Relaxed structures from a DFT study of Mo(NtBu)2(NMe2)2 adsorbed on β-Si3N4(0001) with 6.0 NH2 and 6.0 NH per nm²

They can include metastable forms and reference structures, such as a clean host or a free molecule. Learned potentials proposed many of the starting structures, and made any amorphous part.

A slab (C12H75MoN73Si45), relaxed in r2SCAN+rVV10 with the first 60 atoms held:
206
Lattice="13.1581 0 0 -6.5791 11.3953 0 0 0 33" pbc="T T F"
H 10.907 0.976 5
H 6.859 1.361 5
H 1.971 1.461 5
H 4.328 4.775 5
H 0.28 5.159 5
H 8.55 5.26 5
H -2.251 8.573 5
H 6.859 8.957 5
H 1.971 9.058 5
H 4.546 1.866 5.36
H -0.657 2.727 5.36
H 9.268 3.005 5.359
H -2.033 5.664 5.36
H 5.922 6.525 5.36
H 2.689 6.803 5.359
H 4.546 9.463 5.36
H -0.657 10.323 5.36
H -3.89 10.602 5.359
N 8.772 0 6.197
Si 10.487 0.212 6.197
Si 7.731 1.379 6.197
Si 1.52 2.207 6.197
N -0.203 2.392 6.197
N 4.609 2.426 6.197
N 8.752 2.779 6.197
N 2.193 3.798 6.197
Si 3.908 4.011 6.197
Si 1.152 5.177 6.197
Si 8.099 6.006 6.197
N -1.97 6.225 6.197
N 6.376 6.191 6.197
N 2.173 6.577 6.197
N -4.386 7.597 6.197
Si -2.672 7.809 6.197
Si 7.731 8.975 6.197
Si 1.52 9.804 6.197
N -0.203 9.989 6.197
N 4.609 10.023 6.197
N -4.406 10.375 6.197
N 4.386 0 7.649
N 10.985 1.02 7.649
N 1.97 1.372 7.649
N 6.782 1.406 7.649
Si 5.059 1.591 7.649
Si -1.152 2.42 7.649
Si 9.251 3.586 7.649
N -2.193 3.799 7.649
N 4.406 4.818 7.649
N 0.203 5.205 7.649
N 8.549 5.171 7.649
Si -1.52 5.389 7.649
Si 5.427 6.218 7.649
Si 2.672 7.384 7.649
N 4.386 7.597 7.649
N -2.173 8.617 7.649
N 1.97 8.969 7.649
N 6.782 9.003 7.649
Si 5.059 9.188 7.649
Si -1.152 10.017 7.649
Si -3.908 11.183 7.649
N 8.773 0 9.132
Si 10.494 0.201 9.102
Si 7.738 1.39 9.102
Si 1.506 2.208 9.102
N -0.22 2.392 9.096
N 4.616 2.412 9.093
N 8.76 2.792 9.095
N 2.192 3.799 9.128
Si 3.913 3.998 9.101
Si 1.159 5.189 9.102
Si 8.085 6.006 9.102
N -1.963 6.211 9.095
N 6.361 6.191 9.095
N 2.181 6.591 9.095
N -4.387 7.597 9.133
Si -2.666 7.797 9.101
Si 7.737 8.988 9.103
Si 1.506 9.804 9.102
N -0.219 9.988 9.095
N 4.617 10.01 9.095
N -4.399 10.389 9.095
N 4.384 -0.001 10.648
N 10.991 1.003 10.558
N 1.952 1.377 10.555
N 6.794 1.418 10.555
Si 5.074 1.586 10.554
Si -1.16 2.408 10.561
Si 9.247 3.601 10.557
N 4.412 4.8 10.552
N 0.215 5.223 10.556
N 8.531 5.175 10.557
Si -1.504 5.386 10.556
Si 5.415 6.205 10.556
Si 2.668 7.4 10.556
N 4.387 7.597 10.649
N -2.17 8.6 10.556
N 1.95 8.972 10.558
N 6.794 9.018 10.558
Si 5.074 9.184 10.557
Si -1.165 10.006 10.556
Si -3.914 11.199 10.557
N -2.192 3.798 10.652
N -0.153 2.418 11.945
N 4.567 2.452 11.935
N 8.752 2.725 11.939
N 6.42 6.215 11.938
N -2.029 6.25 11.936
N 2.182 6.524 11.941
N -0.162 10.018 11.94
N 4.558 10.048 11.94
N -4.408 10.324 11.941
Si 10.471 0.226 12.018
Si 7.72 1.364 12.019
Si 1.546 2.211 12.02
Si 3.901 4.023 12.016
Si 1.149 5.162 12.018
Si 8.113 6.007 12.019
Si -2.688 7.826 12.017
Si 7.72 8.961 12.022
Si 1.533 9.806 12.019
N 8.767 0 12.184
N 2.196 3.802 12.17
N 8.767 7.598 12.187
H 4.143 1.823 12.618
H 9.508 2.676 12.621
H -0.481 3.112 12.618
H -2.459 5.615 12.608
H 2.949 6.462 12.61
H 6.074 6.882 12.626
H 4.139 9.415 12.621
H -3.653 10.281 12.625
H -0.497 10.704 12.617
N 10.913 1.135 13.421
N 6.719 1.294 13.428
N 2.136 1.4 13.425
N 4.336 4.913 13.422
N 0.131 5.108 13.411
N 8.677 5.175 13.428
N -2.246 8.726 13.427
N 6.718 8.893 13.432
N 2.09 8.967 13.426
H 11.891 1.364 13.522
H -0.549 5.855 13.47
H 1.794 8.006 13.524
H -1.266 8.944 13.544
H 1.826 0.452 13.584
H 6.046 2.036 13.559
H 8.366 4.223 13.563
H 5.314 5.101 13.583
H 6.054 9.643 13.561
H 10.519 0.793 14.287
H 7.219 1.09 14.283
H 2.089 1.964 14.267
H 3.837 4.667 14.27
H 0.599 4.981 14.301
H 8.623 5.711 14.283
H -2.647 8.368 14.283
H 7.223 8.695 14.286
H 1.982 9.48 14.29
H -1.898 5.629 15.219
H 4.043 6.803 15.224
H 0.103 1.296 15.27
H -0.505 2.956 15.4
H -0.247 7.588 15.382
H 2.312 6.935 15.564
C -0.023 2.148 15.95
C 3.272 6.651 15.99
H 5.292 4.906 16.124
H 2.21 0.697 16.265
C -2.076 5.727 16.291
N 3.237 5.26 16.415
H -2.928 6.396 16.446
C -0.473 7.659 16.448
N 1.273 2.573 16.456
H -1.303 8.358 16.581
H -2.335 4.741 16.682
H -0.689 1.824 16.764
N 0.27 5.393 16.757
H 3.494 7.324 16.833
C 4.527 4.816 16.907
C 2.013 1.462 17.028
C -0.84 6.28 17.011
H 0.403 8.057 16.964
H 4.491 3.766 17.209
Mo 1.635 4.381 17.184
H 2.977 1.793 17.418
H 4.858 5.408 17.774
H 1.458 0.987 17.851
C -1.108 6.375 18.513
H -1.934 7.062 18.711
N 1.896 4.232 18.911
H -1.365 5.393 18.911
H -0.219 6.734 19.034
H 4.078 3.497 20.241
C 2.041 4.233 20.339
H 3.386 5.932 20.326
H 2.855 2.224 20.38
H 1.681 6.362 20.527
H 0.403 2.846 20.631
C 3.134 3.224 20.715
H -0.065 4.55 20.738
C 2.449 5.637 20.8
C 0.714 3.829 20.989
H 3.281 3.201 21.798
H 2.582 5.661 21.884
H 0.816 3.79 22.076

A slab (C12H75MoN73Si45), relaxed in r2SCAN+rVV10 with the first 60 atoms held:
206
Lattice="13.1581 0 0 -6.5791 11.3953 0 0 0 33" pbc="T T F"
H 10.907 0.976 5
H 6.859 1.361 5
H 1.971 1.461 5
H 4.328 4.775 5
H 0.28 5.159 5
H 8.55 5.26 5
H -2.251 8.573 5
H 6.859 8.957 5
H 1.971 9.058 5
H 4.546 1.866 5.36
H -0.657 2.727 5.36
H 9.268 3.005 5.359
H -2.033 5.664 5.36
H 5.922 6.525 5.36
H 2.689 6.803 5.359
H 4.546 9.463 5.36
H -0.657 10.323 5.36
H -3.89 10.602 5.359
N 8.772 0 6.197
Si 10.487 0.212 6.197
Si 7.731 1.379 6.197
Si 1.52 2.207 6.197
N -0.203 2.392 6.197
N 4.609 2.426 6.197
N 8.752 2.779 6.197
N 2.193 3.798 6.197
Si 3.908 4.011 6.197
Si 1.152 5.177 6.197
Si 8.099 6.006 6.197
N -1.97 6.225 6.197
N 6.376 6.191 6.197
N 2.173 6.577 6.197
N -4.386 7.597 6.197
Si -2.672 7.809 6.197
Si 7.731 8.975 6.197
Si 1.52 9.804 6.197
N -0.203 9.989 6.197
N 4.609 10.023 6.197
N -4.406 10.375 6.197
N 4.386 0 7.649
N 10.985 1.02 7.649
N 1.97 1.372 7.649
N 6.782 1.406 7.649
Si 5.059 1.591 7.649
Si -1.152 2.42 7.649
Si 9.251 3.586 7.649
N -2.193 3.799 7.649
N 4.406 4.818 7.649
N 0.203 5.205 7.649
N 8.549 5.171 7.649
Si -1.52 5.389 7.649
Si 5.427 6.218 7.649
Si 2.672 7.384 7.649
N 4.386 7.597 7.649
N -2.173 8.617 7.649
N 1.97 8.969 7.649
N 6.782 9.003 7.649
Si 5.059 9.188 7.649
Si -1.152 10.017 7.649
Si -3.908 11.183 7.649
N 8.772 0 9.131
Si 10.493 0.2 9.102
Si 7.738 1.391 9.102
Si 1.506 2.209 9.099
N -0.219 2.394 9.094
N 4.617 2.413 9.095
N 8.76 2.793 9.095
N 2.193 3.799 9.129
Si 3.914 3.999 9.103
Si 1.159 5.189 9.103
Si 8.085 6.007 9.103
N -1.961 6.212 9.096
N 6.36 6.19 9.096
N 2.181 6.591 9.095
N -4.385 7.597 9.132
Si -2.664 7.797 9.103
Si 7.738 8.986 9.102
Si 1.505 9.805 9.1
N -0.219 9.989 9.095
N 4.617 10.01 9.095
N -4.398 10.387 9.094
N 1.952 1.375 10.549
N 4.386 0.001 10.649
N 10.99 1.005 10.554
N 6.796 1.422 10.556
Si 5.076 1.588 10.556
Si -1.162 2.41 10.556
Si 9.248 3.604 10.556
N -2.192 3.8 10.65
N 4.413 4.799 10.559
N 0.216 5.217 10.559
N 8.532 5.176 10.558
Si -1.503 5.386 10.558
Si 5.416 6.205 10.559
Si 2.667 7.399 10.557
N -2.167 8.599 10.559
N 1.952 8.973 10.554
N 6.794 9.013 10.557
Si 5.075 9.184 10.557
Si -1.164 10.006 10.557
Si -3.913 11.198 10.555
N 4.386 7.596 10.652
N -0.157 2.415 11.939
N 4.57 2.451 11.942
N 8.754 2.731 11.94
N 6.421 6.215 11.942
N -2.014 6.25 11.942
N 2.176 6.52 11.942
N -0.157 10.023 11.938
N 4.564 10.053 11.938
N -4.406 10.318 11.934
Si 10.478 0.23 12.017
Si 7.725 1.37 12.018
Si 1.539 2.206 12.011
Si 3.9 4.022 12.023
Si 1.145 5.155 12.022
Si 8.116 6.005 12.024
Si -2.68 7.823 12.022
Si 7.724 8.957 12.02
Si 1.539 9.817 12.009
N 8.773 0.008 12.178
N 2.196 3.794 12.174
N -4.385 7.595 12.188
H 4.14 1.813 12.612
H 9.51 2.687 12.622
H -0.489 3.094 12.623
H -2.43 5.617 12.624
H 2.948 6.45 12.606
H 6.081 6.891 12.625
H 4.144 9.423 12.621
H -3.655 10.285 12.623
H -0.495 10.703 12.618
N 10.911 1.133 13.427
N 6.73 1.297 13.432
N 2.115 1.37 13.401
N 4.32 4.924 13.433
N 0.155 5.075 13.437
N 8.677 5.174 13.434
N -2.237 8.725 13.431
N 6.722 8.891 13.43
N 2.108 8.973 13.404
H 1.818 8.007 13.475
H 1.787 0.43 13.57
H 11.89 1.336 13.571
H 6.061 2.042 13.566
H 8.362 4.225 13.573
H 5.29 5.148 13.595
H -0.516 5.819 13.568
H -1.256 8.931 13.557
H 6.06 9.642 13.56
H 2.134 1.918 14.249
H 10.473 0.807 14.278
H 7.237 1.1 14.283
H 3.836 4.67 14.285
H 0.675 4.9 14.29
H 8.618 5.713 14.287
H -2.66 8.395 14.287
H 7.223 8.689 14.284
H 1.991 9.462 14.28
H 4.156 2.212 15.033
H 3.282 7.232 15.012
H 0.769 7.333 15.165
H 0.285 1.962 15.276
H -1.389 3.82 15.331
H 5.827 3.919 15.782
H 4.998 0.94 15.92
C 4.23 1.713 16
C 3.275 6.953 16.072
H 12.372 0.872 16.167
H 3.274 1.232 16.215
H 10.628 2.78 16.195
C 0.863 7.028 16.215
C -0.015 1.639 16.274
C -1.707 3.488 16.322
H 4.149 6.333 16.267
N 2.061 6.239 16.427
H -0.023 6.452 16.48
H 6.713 2.687 16.695
C 5.901 3.417 16.749
H 3.372 7.878 16.66
H 0.85 1.198 16.773
H 0.877 7.942 16.827
H -2.076 4.351 16.88
C 4.576 2.722 17.093
C -0.543 2.829 17.075
N 3.549 3.727 17.194
N 0.496 3.808 17.265
H 6.153 4.16 17.509
Mo 2.051 4.602 17.511
H 5.475 1.248 18.41
H 11.36 1.607 18.354
C 4.693 2.01 18.447
C -1.012 2.359 18.458
H 3.746 1.53 18.699
H -0.179 1.923 19.013
H -1.411 3.196 19.033
H 4.937 2.724 19.235
N 2.107 5.056 19.423
H 4.2 5.186 19.485
H 0.036 5.007 19.727
C 3.341 5.3 20.143
C 0.951 5.194 20.284
H 3.359 6.316 20.56
H 0.896 6.205 20.71
H 3.448 4.598 20.984
H 1.002 4.487 21.125

A slab (C12H75MoN73Si45), relaxed in r2SCAN+rVV10 with the first 60 atoms held:
206
Lattice="13.1581 0 0 -6.5791 11.3953 0 0 0 33" pbc="T T F"
H 10.907 0.976 5
H 6.859 1.361 5
H 1.971 1.461 5
H 4.328 4.775 5
H 0.28 5.159 5
H 8.55 5.26 5
H -2.251 8.573 5
H 6.859 8.957 5
H 1.971 9.058 5
H 4.546 1.866 5.36
H -0.657 2.727 5.36
H 9.268 3.005 5.359
H -2.033 5.664 5.36
H 5.922 6.525 5.36
H 2.689 6.803 5.359
H 4.546 9.463 5.36
H -0.657 10.323 5.36
H -3.89 10.602 5.359
N 8.772 0 6.197
Si 10.487 0.212 6.197
Si 7.731 1.379 6.197
Si 1.52 2.207 6.197
N -0.203 2.392 6.197
N 4.609 2.426 6.197
N 8.752 2.779 6.197
N 2.193 3.798 6.197
Si 3.908 4.011 6.197
Si 1.152 5.177 6.197
Si 8.099 6.006 6.197
N -1.97 6.225 6.197
N 6.376 6.191 6.197
N 2.173 6.577 6.197
N -4.386 7.597 6.197
Si -2.672 7.809 6.197
Si 7.731 8.975 6.197
Si 1.52 9.804 6.197
N -0.203 9.989 6.197
N 4.609 10.023 6.197
N -4.406 10.375 6.197
N 4.386 0 7.649
N 10.985 1.02 7.649
N 1.97 1.372 7.649
N 6.782 1.406 7.649
Si 5.059 1.591 7.649
Si -1.152 2.42 7.649
Si 9.251 3.586 7.649
N -2.193 3.799 7.649
N 4.406 4.818 7.649
N 0.203 5.205 7.649
N 8.549 5.171 7.649
Si -1.52 5.389 7.649
Si 5.427 6.218 7.649
Si 2.672 7.384 7.649
N 4.386 7.597 7.649
N -2.173 8.617 7.649
N 1.97 8.969 7.649
N 6.782 9.003 7.649
Si 5.059 9.188 7.649
Si -1.152 10.017 7.649
Si -3.908 11.183 7.649
N 8.772 0 9.13
Si 10.493 0.2 9.102
Si 7.739 1.391 9.1
Si 1.505 2.208 9.102
N -0.22 2.393 9.095
N 4.617 2.413 9.095
N 8.76 2.793 9.095
N 2.193 3.798 9.129
Si 3.913 3.998 9.102
Si 1.159 5.189 9.102
Si 8.085 6.006 9.103
N -1.962 6.212 9.096
N 6.36 6.19 9.096
N 2.182 6.59 9.095
N -4.386 7.597 9.132
Si -2.665 7.797 9.102
Si 7.738 8.987 9.102
Si 1.505 9.805 9.101
N -0.22 9.988 9.095
N 4.618 10.01 9.095
N -4.399 10.389 9.096
N 4.383 -0.001 10.649
N 10.99 1.002 10.556
N 1.949 1.376 10.556
N 6.795 1.419 10.553
Si 5.075 1.585 10.555
Si -1.164 2.409 10.556
Si 9.247 3.603 10.557
N 4.412 4.8 10.556
N 0.217 5.219 10.556
N 8.531 5.176 10.559
Si -1.502 5.387 10.559
Si 5.417 6.205 10.558
Si 2.668 7.4 10.555
N 4.387 7.596 10.649
N -2.171 8.6 10.558
N 1.952 8.973 10.554
N 6.795 9.015 10.558
Si 5.076 9.182 10.556
Si -1.166 10.005 10.556
Si -3.915 11.199 10.558
N -2.193 3.8 10.65
N -0.161 2.419 11.94
N 4.564 2.449 11.938
N 8.754 2.724 11.939
N 6.42 6.214 11.943
N -2.013 6.254 11.941
N 2.176 6.525 11.938
N -0.16 10.017 11.937
N 4.563 10.046 11.939
N -4.41 10.324 11.942
Si 10.477 0.224 12.016
Si 7.725 1.361 12.014
Si 1.534 2.211 12.018
Si 3.896 4.021 12.016
Si 1.147 5.162 12.02
Si 8.115 6.006 12.023
Si -2.682 7.824 12.022
Si 7.722 8.959 12.022
Si 1.534 9.806 12.015
N 8.773 -0.001 12.179
N 2.194 3.798 12.169
N -4.387 7.597 12.188
H 4.13 1.815 12.609
H 9.508 2.682 12.623
H -0.497 3.103 12.618
H -2.412 5.621 12.632
H 2.931 6.481 12.62
H 6.076 6.885 12.629
H 4.142 9.413 12.618
H -3.655 10.284 12.626
H -0.496 10.696 12.619
N 10.925 1.121 13.427
N 6.72 1.284 13.416
N 2.101 1.397 13.427
N 4.33 4.906 13.437
N 0.162 5.089 13.433
N 8.672 5.174 13.435
N -2.244 8.729 13.43
N 6.721 8.889 13.433
N 2.094 8.978 13.422
H 11.91 1.31 13.547
H 6.048 2.027 13.541
H 1.797 0.451 13.6
H 8.353 4.225 13.567
H 5.312 5.101 13.58
H -0.478 5.854 13.591
H 1.785 8.026 13.563
H -1.264 8.935 13.565
H 6.058 9.64 13.563
H 10.506 0.786 14.284
H 7.215 1.089 14.275
H 2.118 1.952 14.273
H 3.889 4.565 14.282
H 0.655 4.825 14.279
H 8.592 5.711 14.288
H -2.677 8.411 14.286
H 7.226 8.689 14.285
H 2.045 9.513 14.277
H 4.01 0.766 14.927
H 3.353 6.746 15.03
H -0.774 2.905 15.097
H 5.328 2.879 15.525
H 0.446 1.848 15.848
H -1.038 5.14 15.82
H 3.904 8.233 15.802
C 4.135 0.405 15.947
C -0.235 2.68 16.026
H 5.351 5.467 15.985
C 3.306 7.33 15.95
H -1.576 11.137 15.968
H 2.268 7.621 16.131
H -3.331 11.222 16.219
H 6.43 1.82 16.427
C 5.522 2.424 16.498
N 0.494 3.852 16.476
C -0.393 4.984 16.694
H 5.91 6.987 16.701
H -0.981 2.361 16.771
C 4.334 1.563 16.931
H 0.185 5.892 16.869
C 5.29 6.102 16.869
N 3.134 2.368 16.997
C 3.84 6.518 17.134
H 5.689 3.223 17.221
N 2.993 5.368 17.322
Mo 2.207 3.801 17.456
H -1.048 4.819 17.562
H 5.69 5.551 17.722
H 5.511 0.406 18.342
C 4.594 1.001 18.336
H 4.388 8.257 18.303
C 3.773 7.361 18.414
H 3.766 0.363 18.65
H 2.745 7.668 18.614
H 4.697 1.815 19.057
H 1.538 1.516 19.188
H 4.141 6.79 19.268
N 1.814 3.59 19.368
H 2.016 5.602 19.91
C 1.547 2.29 19.954
C 1.83 4.636 20.37
H 0.573 2.286 20.461
H 2.311 2.029 20.701
H 0.869 4.681 20.902
H 2.61 4.447 21.123

A slab (C12H75MoN73Si45), relaxed in r2SCAN+rVV10 with the first 60 atoms held:
206
Lattice="13.1581 0 0 -6.5791 11.3953 0 0 0 33" pbc="T T F"
H 10.907 0.976 5
H 6.859 1.361 5
H 1.971 1.461 5
H 4.328 4.775 5
H 0.28 5.159 5
H 8.55 5.26 5
H -2.251 8.573 5
H 6.859 8.957 5
H 1.971 9.058 5
H 4.546 1.866 5.36
H -0.657 2.727 5.36
H 9.268 3.005 5.359
H -2.033 5.664 5.36
H 5.922 6.525 5.36
H 2.689 6.803 5.359
H 4.546 9.463 5.36
H -0.657 10.323 5.36
H -3.89 10.602 5.359
N 8.772 0 6.197
Si 10.487 0.212 6.197
Si 7.731 1.379 6.197
Si 1.52 2.207 6.197
N -0.203 2.392 6.197
N 4.609 2.426 6.197
N 8.752 2.779 6.197
N 2.193 3.798 6.197
Si 3.908 4.011 6.197
Si 1.152 5.177 6.197
Si 8.099 6.006 6.197
N -1.97 6.225 6.197
N 6.376 6.191 6.197
N 2.173 6.577 6.197
N -4.386 7.597 6.197
Si -2.672 7.809 6.197
Si 7.731 8.975 6.197
Si 1.52 9.804 6.197
N -0.203 9.989 6.197
N 4.609 10.023 6.197
N -4.406 10.375 6.197
N 4.386 0 7.649
N 10.985 1.02 7.649
N 1.97 1.372 7.649
N 6.782 1.406 7.649
Si 5.059 1.591 7.649
Si -1.152 2.42 7.649
Si 9.251 3.586 7.649
N -2.193 3.799 7.649
N 4.406 4.818 7.649
N 0.203 5.205 7.649
N 8.549 5.171 7.649
Si -1.52 5.389 7.649
Si 5.427 6.218 7.649
Si 2.672 7.384 7.649
N 4.386 7.597 7.649
N -2.173 8.617 7.649
N 1.97 8.969 7.649
N 6.782 9.003 7.649
Si 5.059 9.188 7.649
Si -1.152 10.017 7.649
Si -3.908 11.183 7.649
N 8.771 0.001 9.131
Si 10.493 0.2 9.101
Si 7.737 1.391 9.102
Si 1.505 2.208 9.104
N -0.219 2.391 9.096
N 4.616 2.412 9.095
N 8.759 2.792 9.095
N 2.192 3.798 9.131
Si 3.913 3.998 9.1
Si 1.159 5.189 9.102
Si 8.085 6.007 9.102
N -1.962 6.211 9.095
N 6.361 6.191 9.093
N 2.18 6.591 9.094
N -4.386 7.598 9.132
Si -2.665 7.797 9.102
Si 7.738 8.988 9.102
Si 1.505 9.805 9.102
N -0.22 9.99 9.096
N 4.617 10.01 9.095
N -4.4 10.391 9.097
N 4.411 4.802 10.55
N 10.99 1.003 10.555
N 1.95 1.379 10.561
N 6.793 1.42 10.557
Si 5.073 1.589 10.558
Si -1.162 2.408 10.558
Si 9.247 3.602 10.556
N -2.193 3.797 10.65
N 0.216 5.218 10.557
N 8.534 5.175 10.556
Si -1.504 5.385 10.556
Si 5.416 6.207 10.554
Si 2.666 7.401 10.556
N 4.385 7.597 10.648
N -2.169 8.6 10.557
N 1.951 8.974 10.556
N 6.794 9.017 10.556
Si 5.074 9.184 10.556
Si -1.165 10.007 10.557
Si -3.916 11.201 10.56
N 4.383 0.002 10.654
N -0.158 2.421 11.943
N 4.563 2.459 11.94
N 8.752 2.726 11.938
N -2.018 6.25 11.937
N 6.425 6.221 11.932
N 2.172 6.528 11.938
N -0.16 10.016 11.939
N 4.559 10.049 11.938
N -4.409 10.32 11.941
Si 10.471 0.226 12.014
Si 7.722 1.364 12.019
Si 1.538 2.214 12.027
Si 3.897 4.033 12.014
Si 1.142 5.166 12.022
Si 8.118 6.007 12.019
Si -2.681 7.822 12.019
Si 7.72 8.957 12.02
Si 1.535 9.805 12.019
N 8.768 -0.001 12.181
N 2.193 3.804 12.189
N -4.385 7.597 12.188
H 4.138 1.827 12.619
H 9.508 2.678 12.62
H -0.499 3.103 12.621
H -2.429 5.617 12.623
H 2.932 6.48 12.616
H 6.081 6.893 12.616
H 4.142 9.416 12.62
H -3.647 10.272 12.617
H -0.498 10.694 12.622
N 10.906 1.133 13.417
N 6.722 1.295 13.429
N 2.101 1.377 13.429
N 4.342 4.956 13.401
N 0.14 5.097 13.426
N 8.673 5.174 13.43
N -2.234 8.723 13.425
N 6.713 8.881 13.424
N 2.095 8.975 13.43
H 11.886 1.345 13.544
H 5.322 5.147 13.549
H 1.779 0.43 13.568
H 6.053 2.04 13.563
H 8.356 4.224 13.563
H -0.524 5.843 13.57
H 1.783 8.024 13.565
H -1.253 8.926 13.556
H 6.049 9.63 13.562
H 10.491 0.798 14.274
H 7.217 1.082 14.284
H 2.11 1.893 14.298
H 3.879 4.692 14.256
H 0.621 4.854 14.281
H 8.605 5.711 14.284
H -2.665 8.405 14.283
H 7.201 8.656 14.279
H 2.028 9.512 14.283
H 4.299 0.145 14.748
H -4.274 10.218 15.023
H -0.101 2.377 15.17
H 2.46 4.224 15.642
H -1.653 3.058 15.682
C 4.432 0.135 15.838
H 5.047 3.658 15.81
H 12.136 0.102 15.964
C -0.639 2.817 16.012
H 4.954 1.043 16.137
C -4.167 10.262 16.116
H -1.509 10.667 16.082
H 2.904 5.839 16.248
H -0.136 3.743 16.293
H -3.648 9.343 16.431
N 3.153 0.045 16.515
C 2.618 4.825 16.542
H 5.347 5.255 16.519
H 10.664 0.843 16.631
H -5.161 10.259 16.564
C 5.062 4.224 16.743
C 11.706 0.588 16.843
H 1.669 4.869 17.08
C -0.654 1.849 17.198
H 5.818 3.784 17.395
C 3.688 4.175 17.425
N 0.689 1.45 17.519
N 3.362 2.794 17.652
H 5.147 11.276 17.674
Mo 2.415 1.321 17.815
H 10.86 2.847 18.207
C -1.274 2.533 18.423
H 4.014 5.949 18.635
H -0.688 3.411 18.697
C 3.754 4.897 18.776
H 11.868 1.85 19.274
H 2.788 4.838 19.281
H 4.506 4.434 19.416
N 2.611 0.698 19.672
H -5.881 11.257 19.829
H 4.54 1.491 19.881
C -4.977 11.378 20.423
C 3.811 0.919 20.452
H -4.621 10.381 20.719
H -2.305 11.362 20.747
H 1.344 0.523 21.346
H 3.581 1.471 21.375

The free adsorbate (C12H30MoN4), relaxed in r2SCAN+rVV10:
47
C12H30MoN4
Mo 0.379 -0.348 -0.568
C -1.684 2.987 -1.124
C -2.12 1.573 -0.722
C -3.257 1.096 -1.634
C -2.583 1.563 0.737
N -1.002 0.688 -0.895
H -1.35 3.001 -2.162
H -0.858 3.32 -0.492
H -2.514 3.689 -1.016
H -3.557 0.083 -1.364
H -4.124 1.754 -1.542
H -2.931 1.094 -2.675
H -1.77 1.882 1.391
H -2.886 0.556 1.028
H -3.431 2.238 0.878
C -0.517 -0.927 3.126
C 0.841 -0.505 2.555
C 1.162 0.936 2.964
C 1.937 -1.449 3.063
N 0.804 -0.587 1.119
H -1.299 -0.255 2.772
H -0.762 -1.94 2.805
H -0.497 -0.9 4.218
H 2.12 1.244 2.541
H 0.391 1.613 2.594
H 1.215 1.024 4.052
H 1.72 -2.476 2.764
H 2.001 -1.411 4.153
H 2.905 -1.166 2.648
C 0.535 -3.355 -0.837
N -0.038 -2.117 -1.323
C -0.948 -2.336 -2.427
H 1.123 -3.855 -1.62
H 1.188 -3.167 0.013
H -0.254 -4.055 -0.523
H -0.429 -2.782 -3.288
H -1.396 -1.397 -2.746
H -1.754 -3.027 -2.138
C 3.303 0.317 -0.982
N 1.938 0.491 -1.43
C 1.856 1.346 -2.595
H 3.336 -0.294 -0.082
H 3.769 1.289 -0.762
H 3.916 -0.171 -1.753
H 0.819 1.491 -2.892
H 2.401 0.912 -3.446
H 2.301 2.331 -2.39
